Relaxed structures from a DFT study of H2O adsorbed on Al-terminated Al3Ta(110)

They can include metastable forms and reference structures, such as a clean host or a free molecule. Learned potentials proposed many of the starting structures, and made any amorphous part.

A slab (Al66H2OTa18), relaxed in rev-vdW-DF2 with the first 48 atoms held:
87
Lattice="10.8783 0 0 -2.7196 12.8247 0 0 0 25" pbc="T T F"
Al 1.36 2.138 6
Al 4.079 2.138 6
Al 6.799 2.138 6
Al 9.518 2.138 6
Al -1.36 6.412 6
Al 1.36 6.412 6
Al 4.079 6.412 6
Al 6.799 6.412 6
Al -1.36 10.687 6
Al 1.36 10.687 6
Al 4.079 10.687 6
Al 6.799 10.687 6
Al 0 0 7.36
Ta 2.72 0 7.36
Al 5.439 0 7.36
Ta 8.159 0 7.36
Ta 0 4.275 7.36
Al 2.72 4.275 7.36
Ta 5.439 4.275 7.36
Al 8.159 4.275 7.36
Al 0 8.55 7.36
Ta 2.72 8.55 7.36
Al 5.439 8.55 7.36
Ta 8.159 8.55 7.36
Al 1.36 2.138 8.72
Al 4.079 2.138 8.72
Al 6.799 2.138 8.72
Al 9.518 2.138 8.72
Al -1.36 6.412 8.72
Al 1.36 6.412 8.72
Al 4.079 6.412 8.72
Al 6.799 6.412 8.72
Al -1.36 10.687 8.72
Al 1.36 10.687 8.72
Al 4.079 10.687 8.72
Al 6.799 10.687 8.72
Ta 0 0 10.079
Al 2.72 0 10.079
Ta 5.439 0 10.079
Al 8.159 0 10.079
Al 0 4.275 10.079
Ta 2.72 4.275 10.079
Al 5.439 4.275 10.079
Ta 8.159 4.275 10.079
Ta 0 8.55 10.079
Al 2.72 8.55 10.079
Ta 5.439 8.55 10.079
Al 8.159 8.55 10.079
Al 1.359 2.135 11.411
Al 4.078 2.137 11.412
Al 6.799 2.141 11.413
Al 9.518 2.136 11.414
Al -1.361 6.414 11.401
Al 1.36 6.412 11.408
Al 4.08 6.41 11.399
Al 6.799 6.412 11.425
Al -1.36 10.688 11.414
Al 1.36 10.69 11.41
Al 4.08 10.688 11.414
Al 6.798 10.684 11.414
Ta 2.718 -0.001 12.787
Ta 8.158 0 12.791
Ta -0.001 4.273 12.787
Ta 5.434 4.284 12.792
Ta 8.161 8.54 12.796
Ta 2.721 8.551 12.786
Al 5.438 0.002 13.007
Al 2.712 4.267 12.993
Al 8.155 4.292 12.995
Al 5.443 8.535 13.023
Al 0.005 8.558 12.993
Al 8.158 12.823 13.006
Al 1.359 2.135 14.05
Al 4.077 2.14 14.047
Al 9.516 2.139 14.05
Al -1.336 6.427 14.019
Al 1.361 6.415 14.044
Al 4.058 6.404 14.017
Al 1.359 10.688 14.049
Al 4.08 10.686 14.05
Al 6.798 2.142 14.05
Al 6.806 6.411 14.13
Al -1.362 10.683 14.05
Al 6.799 10.684 14.053
H 6.278 5.048 16.125
O 6.711 5.934 16.147
H 7.585 5.819 16.576

A slab (Al66H2OTa18), relaxed in rev-vdW-DF2 with the first 48 atoms held:
87
Lattice="10.8783 0 0 -2.7196 12.8247 0 0 0 25" pbc="T T F"
Al 1.36 2.138 6
Al 4.079 2.138 6
Al 6.799 2.138 6
Al 9.518 2.138 6
Al -1.36 6.412 6
Al 1.36 6.412 6
Al 4.079 6.412 6
Al 6.799 6.412 6
Al -1.36 10.687 6
Al 1.36 10.687 6
Al 4.079 10.687 6
Al 6.799 10.687 6
Al 0 0 7.36
Ta 2.72 0 7.36
Al 5.439 0 7.36
Ta 8.159 0 7.36
Ta 0 4.275 7.36
Al 2.72 4.275 7.36
Ta 5.439 4.275 7.36
Al 8.159 4.275 7.36
Al 0 8.55 7.36
Ta 2.72 8.55 7.36
Al 5.439 8.55 7.36
Ta 8.159 8.55 7.36
Al 1.36 2.138 8.72
Al 4.079 2.138 8.72
Al 6.799 2.138 8.72
Al 9.518 2.138 8.72
Al -1.36 6.412 8.72
Al 1.36 6.412 8.72
Al 4.079 6.412 8.72
Al 6.799 6.412 8.72
Al -1.36 10.687 8.72
Al 1.36 10.687 8.72
Al 4.079 10.687 8.72
Al 6.799 10.687 8.72
Ta 0 0 10.079
Al 2.72 0 10.079
Ta 5.439 0 10.079
Al 8.159 0 10.079
Al 0 4.275 10.079
Ta 2.72 4.275 10.079
Al 5.439 4.275 10.079
Ta 8.159 4.275 10.079
Ta 0 8.55 10.079
Al 2.72 8.55 10.079
Ta 5.439 8.55 10.079
Al 8.159 8.55 10.079
Al 1.361 2.135 11.399
Al 4.08 2.137 11.425
Al 6.798 2.139 11.401
Al 9.519 2.137 11.408
Al -1.36 6.415 11.41
Al 1.361 6.413 11.414
Al 4.079 6.409 11.414
Al 6.799 6.413 11.414
Al -1.361 10.687 11.412
Al 1.36 10.691 11.414
Al 4.079 10.686 11.414
Al 6.798 10.685 11.411
Ta 2.715 0.01 12.793
Ta 0.001 4.277 12.786
Ta 5.441 4.265 12.796
Ta 2.719 8.55 12.791
Ta 8.158 8.549 12.787
Ta 5.438 12.823 12.787
Al 5.435 0.018 12.998
Al 2.723 4.261 13.022
Al 8.164 4.283 12.992
Al 5.439 8.548 13.006
Al -0.001 8.552 13.007
Al 8.152 12.817 12.993
Al 1.338 2.129 14.017
Al 9.52 2.14 14.044
Al 6.823 2.152 14.019
Al -1.361 6.414 14.049
Al 1.36 6.412 14.05
Al -1.362 10.691 14.048
Al 4.077 10.689 14.05
Al 6.799 10.685 14.05
Al 4.085 2.138 14.128
Al 4.08 6.409 14.053
Al 6.797 6.408 14.05
Al 1.359 10.692 14.051
H 3.576 0.824 16.175
O 3.998 1.714 16.156
H 4.874 1.632 16.588
